Relaxed structures: P21/c Pd7Se2(100) on P63/mmc Ru(0001)

1 cell of Pd7Se2(100) on 8 of Ru(0001), with [010] along [11-20]; the film is strained by +0.6% and −1.1% in the plane and +0.4% along its normal. The learned potential PET-MAD placed the film on the substrate, for up to three pairs of terminations. DFT then relaxed up to 6 Å on each side of the interface, with the rest of the substrate held and the rest of the film rigid, and the same atoms of each slab alone.

The interface (42 Pd, 48 Ru and 12 Se atoms), relaxed in r2SCAN+rVV10:
102
Lattice="5.3983 0 0 0 9.3502 0 0 0 40.96" pbc="T T F"
Ru 0.001 1.557 6.55
Ru 2.7 1.557 6.55
Ru 1.35 3.895 6.55
Ru 4.05 3.895 6.55
Ru 0.001 6.232 6.55
Ru 2.7 6.232 6.55
Ru 1.35 8.57 6.55
Ru 4.05 8.57 6.55
Ru 1.35 0.779 8.602
Ru 4.049 0.779 8.602
Ru 0 3.117 8.602
Ru 2.699 3.117 8.602
Ru 1.35 5.455 8.602
Ru 4.049 5.455 8.602
Ru 0 7.792 8.602
Ru 2.699 7.792 8.602
Ru 2.699 1.557 10.754
Ru 5.398 1.557 10.754
Ru 1.349 3.895 10.754
Ru 4.048 3.895 10.754
Ru 2.699 6.232 10.754
Ru 5.398 6.232 10.754
Ru 1.349 8.57 10.754
Ru 4.048 8.57 10.754
Ru 1.352 0.792 12.898
Ru 4.048 0.795 12.899
Ru 0.002 3.128 12.905
Ru 2.699 3.129 12.893
Ru 1.341 5.468 12.908
Ru 4.045 5.472 12.905
Ru 2.695 7.805 12.907
Ru 5.392 7.806 12.896
Ru 0.012 1.563 15.024
Ru 2.7 1.557 15.021
Ru 1.35 3.905 15.036
Ru 4.058 3.901 15.02
Ru 2.677 6.245 15.032
Ru 5.395 6.237 15.033
Ru 1.339 8.572 15.036
Ru 4.028 8.582 15.034
Ru 1.393 0.77 17.107
Ru 4.038 0.815 17.076
Ru 2.708 3.123 17.051
Ru 0.004 3.153 17.075
Ru 1.279 5.431 17.139
Ru 4.072 5.438 17.052
Ru 2.664 7.835 17.089
Ru 5.375 7.803 17.081
Pd 2.752 6.236 19.233
Pd 0.127 1.632 19.284
Pd 3.785 8.86 19.311
Pd 4.945 4.524 19.367
Pd 1.128 8.418 19.39
Pd 2.043 3.64 19.465
Se 4.897 6.84 20.475
Se 3.803 2.586 20.725
Pd 2.186 0.885 21.186
Pd 1.31 5.601 21.477
Pd 0.527 2.943 21.846
Pd 3.034 7.657 21.825
Pd 4.952 0.247 21.901
Pd 3.948 4.901 22.079
Pd 3.537 2.229 23.343
Se 1.509 8.894 23.252
Se 1.94 4.16 23.376
Pd 5.308 7.002 23.407
Pd 0.914 1.696 24.352
Pd 2.542 6.368 24.352
Pd 5.242 4.403 24.687
Pd 3.615 9.072 24.686
Pd 2.66 3.79 25.681
Pd 0.8 8.463 25.682
Se 4.309 1.95 25.768
Se 4.546 6.625 25.768
Pd 2.23 1.213 26.885
Pd 1.229 5.891 26.886
Pd 0.381 3.22 27.307
Pd 3.078 7.894 27.312
Pd 4.927 0.553 27.726
Pd 3.927 5.224 27.727
Se 1.848 4.491 28.848
Se 1.608 9.169 28.849
Pd 3.498 2.654 28.933
Pd 5.361 7.328 28.932
Pd 0.897 2.016 29.888
Pd 2.559 6.69 29.886
Pd 3.663 0.081 30.232
Pd 5.191 4.759 30.233
Pd 2.571 4.085 31.226
Pd 0.881 8.76 31.228
Se 4.357 2.397 31.366
Se 4.496 7.07 31.366
Pd 2.232 1.488 32.328
Pd 1.226 6.162 32.327
Pd 0.408 3.559 33.006
Pd 3.045 8.233 33.005
Pd 4.938 0.913 33.225
Pd 3.913 5.584 33.219
Pd 0.193 7.782 34.148
Pd 3.265 3.105 34.155
Se 1.643 0.36 34.425
Se 1.813 5.032 34.428

The strained slab of P21/c Pd7Se2(100) alone (42 Pd and 12 Se atoms), relaxed in r2SCAN+rVV10:
54
Lattice="5.3983 0 0 0 9.3502 0 0 0 28.8" pbc="T T F"
Pd 1.056 1.363 6.777
Pd 2.333 6.041 6.776
Pd 5.247 4.298 7.016
Pd 3.537 8.972 7.02
Se 4.24 1.901 7.484
Se 4.545 6.573 7.495
Pd 2.483 3.506 7.724
Pd 0.903 8.18 7.727
Pd 2.318 0.995 9.124
Pd 1.071 5.668 9.123
Pd 0.304 2.878 9.337
Pd 3.079 7.556 9.342
Pd 4.948 0.224 9.684
Pd 3.838 4.901 9.681
Se 1.817 4.104 10.865
Se 1.567 8.784 10.868
Pd 3.566 2.361 11.025
Pd 5.221 7.035 11.025
Pd 0.878 1.736 11.953
Pd 2.507 6.408 11.953
Pd 5.207 4.443 12.287
Pd 3.58 9.113 12.287
Pd 2.624 3.831 13.282
Pd 0.765 8.503 13.282
Se 4.273 1.991 13.368
Se 4.51 6.665 13.369
Pd 2.194 1.254 14.486
Pd 1.194 5.931 14.486
Pd 0.345 3.26 14.908
Pd 3.043 7.934 14.913
Pd 4.891 0.593 15.327
Pd 3.892 5.264 15.328
Se 1.813 4.531 16.448
Se 1.573 9.209 16.449
Pd 3.462 2.694 16.534
Pd 5.325 7.368 16.532
Pd 0.861 2.056 17.488
Pd 2.523 6.73 17.486
Pd 3.628 0.121 17.833
Pd 5.156 4.799 17.833
Pd 2.536 4.126 18.826
Pd 0.846 8.8 18.829
Se 4.322 2.437 18.967
Se 4.46 7.11 18.966
Pd 2.197 1.528 19.928
Pd 1.191 6.202 19.927
Pd 0.373 3.599 20.607
Pd 3.01 8.273 20.606
Pd 4.902 0.953 20.825
Pd 3.877 5.624 20.819
Pd 0.158 7.823 21.749
Pd 3.23 3.145 21.755
Se 1.607 0.4 22.026
Se 1.778 5.072 22.029

The interface (42 Pd, 48 Ru and 12 Se atoms), relaxed in r2SCAN+rVV10:
102
Lattice="5.3983 0 0 0 9.3502 0 0 0 40.96" pbc="T T F"
Ru 0.001 1.557 6.715
Ru 2.7 1.557 6.715
Ru 1.35 3.895 6.715
Ru 4.05 3.895 6.715
Ru 0.001 6.232 6.715
Ru 2.7 6.232 6.715
Ru 1.35 8.57 6.715
Ru 4.05 8.57 6.715
Ru 1.35 0.779 8.767
Ru 4.049 0.779 8.767
Ru 0 3.117 8.767
Ru 2.699 3.117 8.767
Ru 1.35 5.455 8.767
Ru 4.049 5.455 8.767
Ru 0 7.792 8.767
Ru 2.699 7.792 8.767
Ru 2.699 1.557 10.919
Ru 5.398 1.557 10.919
Ru 1.349 3.895 10.919
Ru 4.048 3.895 10.919
Ru 2.699 6.232 10.919
Ru 5.398 6.232 10.919
Ru 1.349 8.57 10.919
Ru 4.048 8.57 10.919
Ru 1.343 0.794 13.044
Ru 4.051 0.795 13.061
Ru 0.002 3.126 13.066
Ru 2.697 3.124 13.075
Ru 1.351 5.466 13.051
Ru 4.043 5.467 13.054
Ru 0 7.8 13.07
Ru 2.693 7.804 13.062
Ru 2.697 1.543 15.19
Ru 0 1.565 15.192
Ru 1.35 3.907 15.188
Ru 4.052 3.896 15.189
Ru 2.694 6.244 15.183
Ru 5.39 6.225 15.187
Ru 1.339 8.586 15.184
Ru 4.046 8.576 15.181
Ru 2.664 3.087 17.236
Ru 1.359 5.485 17.233
Ru 4.024 5.484 17.244
Ru 1.333 0.797 17.251
Ru 4.057 0.836 17.261
Ru 0.056 3.105 17.295
Ru 0.052 7.76 17.253
Ru 2.616 7.774 17.271
Se 4.011 8.582 19.138
Se 4.102 3.916 19.24
Pd 5.357 6.166 19.521
Pd 2.677 1.491 19.555
Pd 1.631 3.985 19.558
Pd 2.686 6.523 19.793
Pd 0.992 8.639 19.757
Pd 5.349 1.83 19.893
Pd 5.107 4.202 21.512
Pd 3.389 8.799 21.466
Se 1.331 0.88 21.76
Se 1.827 5.428 21.859
Pd 3.491 2.115 22.237
Pd 5.251 6.93 22.177
Pd 0.9 2.701 23.376
Pd 2.357 7.336 23.4
Pd 3.38 4.588 23.606
Pd 5.263 9.29 23.561
Pd 2.546 0.593 24.552
Se 4.195 2.433 24.638
Pd 0.687 5.27 24.552
Se 4.432 7.108 24.639
Pd 2.116 3.17 25.756
Pd 1.115 7.842 25.756
Pd 0.267 1.163 26.178
Pd 2.965 5.84 26.183
Pd 4.813 3.83 26.597
Pd 3.814 8.51 26.598
Se 1.494 4.564 27.719
Se 1.734 9.242 27.718
Pd 3.384 1.729 27.804
Pd 5.247 6.406 27.803
Pd 0.8 2.333 28.8
Pd 2.428 7.012 28.8
Pd 3.502 4.307 29.134
Pd 5.128 8.977 29.135
Pd 2.446 0.275 30.067
Pd 0.783 4.95 30.067
Se 4.172 2.047 30.219
Se 4.454 6.723 30.219
Pd 2.161 2.832 31.409
Pd 1.068 7.506 31.41
Pd 0.277 0.804 31.718
Pd 2.95 5.48 31.721
Pd 4.922 3.56 31.98
Pd 3.703 8.235 31.981
Pd 3.484 1.419 33.382
Pd 5.146 6.092 33.382
Se 1.459 4.401 33.539
Se 1.775 9.076 33.538
Pd 0.744 2.122 34.081
Pd 2.487 6.795 34.083
Pd 3.681 3.98 34.311
Pd 4.952 8.654 34.309

The strained slab of P21/c Pd7Se2(100) alone (42 Pd and 12 Se atoms), relaxed in r2SCAN+rVV10:
54
Lattice="5.3983 0 0 0 9.3502 0 0 0 28.8" pbc="T T F"
Se 4.173 3.003 6.772
Se 4.393 7.678 6.772
Pd 2.719 1.103 7.072
Pd 0.449 5.778 7.071
Pd 2.065 3.584 7.963
Pd 1.104 8.259 7.963
Pd 0.198 1.577 8.202
Pd 2.97 6.252 8.202
Pd 4.722 4.187 8.851
Pd 3.846 8.862 8.851
Se 1.655 0.373 9.831
Se 1.514 5.047 9.832
Pd 3.39 2.073 9.954
Pd 5.177 6.747 9.954
Pd 0.772 2.783 10.936
Pd 2.396 7.458 10.935
Pd 3.427 4.67 11.328
Pd 5.143 9.343 11.327
Pd 2.516 0.625 12.268
Pd 0.656 5.303 12.268
Se 4.165 2.465 12.354
Se 4.402 7.14 12.355
Pd 2.086 3.202 13.472
Pd 1.085 7.875 13.472
Pd 0.237 1.196 13.894
Pd 2.934 5.872 13.899
Pd 4.783 3.863 14.313
Pd 3.783 8.542 14.314
Se 1.464 4.597 15.435
Se 1.704 9.275 15.434
Pd 3.354 1.762 15.52
Pd 5.217 6.438 15.519
Pd 0.77 2.366 16.516
Pd 2.398 7.044 16.516
Pd 3.471 4.34 16.85
Pd 5.098 9.009 16.851
Pd 2.416 0.307 17.782
Pd 0.752 4.983 17.783
Se 4.141 2.08 17.935
Se 4.423 6.756 17.935
Pd 2.131 2.864 19.125
Pd 1.038 7.539 19.126
Pd 0.247 0.836 19.434
Pd 2.919 5.512 19.437
Pd 4.892 3.592 19.696
Pd 3.672 8.267 19.697
Pd 3.454 1.452 21.098
Pd 5.116 6.125 21.098
Se 1.429 4.434 21.255
Se 1.745 9.108 21.254
Pd 0.713 2.154 21.797
Pd 2.457 6.827 21.799
Pd 3.651 4.012 22.027
Pd 4.922 8.686 22.025

The interface (42 Pd, 48 Ru and 12 Se atoms), relaxed in r2SCAN+rVV10:
102
Lattice="5.3983 0 0 0 9.3502 0 0 0 43.2" pbc="T T F"
Ru 0.001 1.557 7.559
Ru 2.7 1.557 7.559
Ru 1.35 3.895 7.559
Ru 4.05 3.895 7.559
Ru 0.001 6.232 7.559
Ru 2.7 6.232 7.559
Ru 1.35 8.57 7.559
Ru 4.05 8.57 7.559
Ru 1.35 0.779 9.611
Ru 4.049 0.779 9.611
Ru 0 3.117 9.611
Ru 2.699 3.117 9.611
Ru 1.35 5.455 9.611
Ru 4.049 5.455 9.611
Ru 0 7.792 9.611
Ru 2.699 7.792 9.611
Ru 2.699 1.557 11.763
Ru 5.398 1.557 11.763
Ru 1.349 3.895 11.763
Ru 4.048 3.895 11.763
Ru 2.699 6.232 11.763
Ru 5.398 6.232 11.763
Ru 1.349 8.57 11.763
Ru 4.048 8.57 11.763
Ru 1.352 0.802 13.91
Ru 4.046 0.799 13.907
Ru 2.694 3.129 13.908
Ru 5.397 3.128 13.917
Ru 1.346 5.477 13.91
Ru 4.05 5.474 13.907
Ru 0.003 7.804 13.908
Ru 2.699 7.803 13.917
Ru 1.346 3.914 16.021
Ru 4.038 3.912 16.015
Ru 1.351 8.59 16.021
Ru 4.057 8.587 16.015
Ru 2.702 1.558 16.06
Ru 5.39 1.562 16.057
Ru 2.706 6.237 16.057
Ru 5.394 6.233 16.059
Ru 1.354 0.825 18.113
Ru 4.053 0.802 18.145
Ru 0.048 3.13 18.054
Ru 2.631 3.122 18.058
Ru 1.344 5.5 18.113
Ru 4.043 5.477 18.145
Ru 0.067 7.797 18.057
Ru 2.649 7.805 18.054
Pd 1.311 2.544 20.32
Pd 3.984 3.627 20.279
Pd 1.386 7.221 20.32
Pd 4.111 8.302 20.279
Se 4.59 1.301 20.591
Se 3.505 5.976 20.591
Pd 0.857 0.049 21.946
Pd 1.839 4.723 21.945
Pd 2.909 1.918 22.385
Pd 5.186 6.593 22.385
Pd 4.591 3.983 22.903
Pd 3.504 8.658 22.903
Se 1.294 3.145 23.796
Se 1.402 7.819 23.796
Pd 5.061 1.309 24.037
Pd 3.034 5.982 24.038
Pd 2.181 0.701 24.982
Pd 0.514 5.377 24.983
Pd 3.235 3.453 25.302
Pd 4.862 8.133 25.302
Pd 0.42 2.844 26.297
Pd 2.279 7.521 26.297
Se 4.165 1.006 26.384
Se 3.928 5.681 26.383
Pd 0.849 0.272 27.501
Pd 1.849 4.944 27.501
Pd 2.698 2.274 27.928
Pd 0 6.95 27.923
Pd 4.546 4.284 28.342
Pd 3.547 8.954 28.343
Pd 4.98 1.708 29.547
Se 1.228 3.55 29.464
Pd 3.117 6.385 29.549
Se 1.468 8.222 29.463
Pd 2.162 1.102 30.545
Pd 0.533 5.78 30.545
Pd 3.269 3.827 30.828
Pd 4.826 8.505 30.828
Pd 0.451 3.185 31.817
Pd 2.243 7.858 31.815
Se 4.2 1.33 31.97
Se 3.891 6.005 31.971
Pd 0.828 0.581 33.129
Pd 1.866 5.258 33.132
Pd 2.679 2.628 33.362
Pd 0.013 7.304 33.362
Pd 4.587 4.552 33.833
Pd 3.501 9.227 33.829
Pd 4.787 2.044 34.983
Pd 3.304 6.726 34.988
Se 1.195 3.67 35.169
Se 1.495 8.344 35.173
Pd 2.006 1.35 35.67
Pd 0.685 6.025 35.673

The strained slab of P21/c Pd7Se2(100) alone (42 Pd and 12 Se atoms), relaxed in r2SCAN+rVV10:
54
Lattice="5.3983 0 0 0 9.3502 0 0 0 28.8" pbc="T T F"
Pd 3.351 3.217 6.635
Pd 4.742 7.893 6.637
Se 4.235 0.878 7.152
Se 3.857 5.553 7.153
Pd 0.604 2.524 7.299
Pd 2.091 7.2 7.301
Pd 0.822 0.017 8.488
Pd 1.872 4.692 8.486
Pd 2.72 1.919 8.92
Pd 5.373 6.594 8.921
Pd 4.567 3.956 9.181
Pd 3.527 8.631 9.183
Se 1.212 3.188 10.352
Se 1.484 7.862 10.352
Pd 4.943 1.379 10.491
Pd 3.15 6.051 10.492
Pd 2.148 0.704 11.463
Pd 0.547 5.379 11.464
Pd 3.234 3.471 11.779
Pd 4.861 8.152 11.779
Pd 0.419 2.862 12.774
Pd 2.279 7.539 12.773
Se 4.165 1.024 12.86
Se 3.927 5.699 12.86
Pd 0.848 0.29 13.978
Pd 1.849 4.962 13.977
Pd 2.697 2.292 14.404
Pd -0.001 6.969 14.399
Pd 4.546 4.302 14.819
Pd 3.546 8.973 14.82
Se 1.227 3.568 15.941
Se 1.467 8.24 15.94
Pd 4.979 1.726 16.024
Pd 3.116 6.403 16.025
Pd 2.161 1.12 17.021
Pd 0.533 5.799 17.022
Pd 3.269 3.845 17.305
Pd 4.825 8.524 17.305
Pd 0.45 3.203 18.293
Pd 2.242 7.877 18.292
Se 4.199 1.349 18.447
Se 3.891 6.023 18.448
Pd 0.827 0.6 19.606
Pd 1.865 5.277 19.609
Pd 2.678 2.647 19.838
Pd 0.012 7.322 19.839
Pd 4.587 4.571 20.31
Pd 3.5 9.245 20.306
Pd 4.787 2.062 21.46
Pd 3.304 6.744 21.464
Se 1.195 3.688 21.646
Se 1.494 8.362 21.649
Pd 2.006 1.368 22.146
Pd 0.685 6.043 22.15
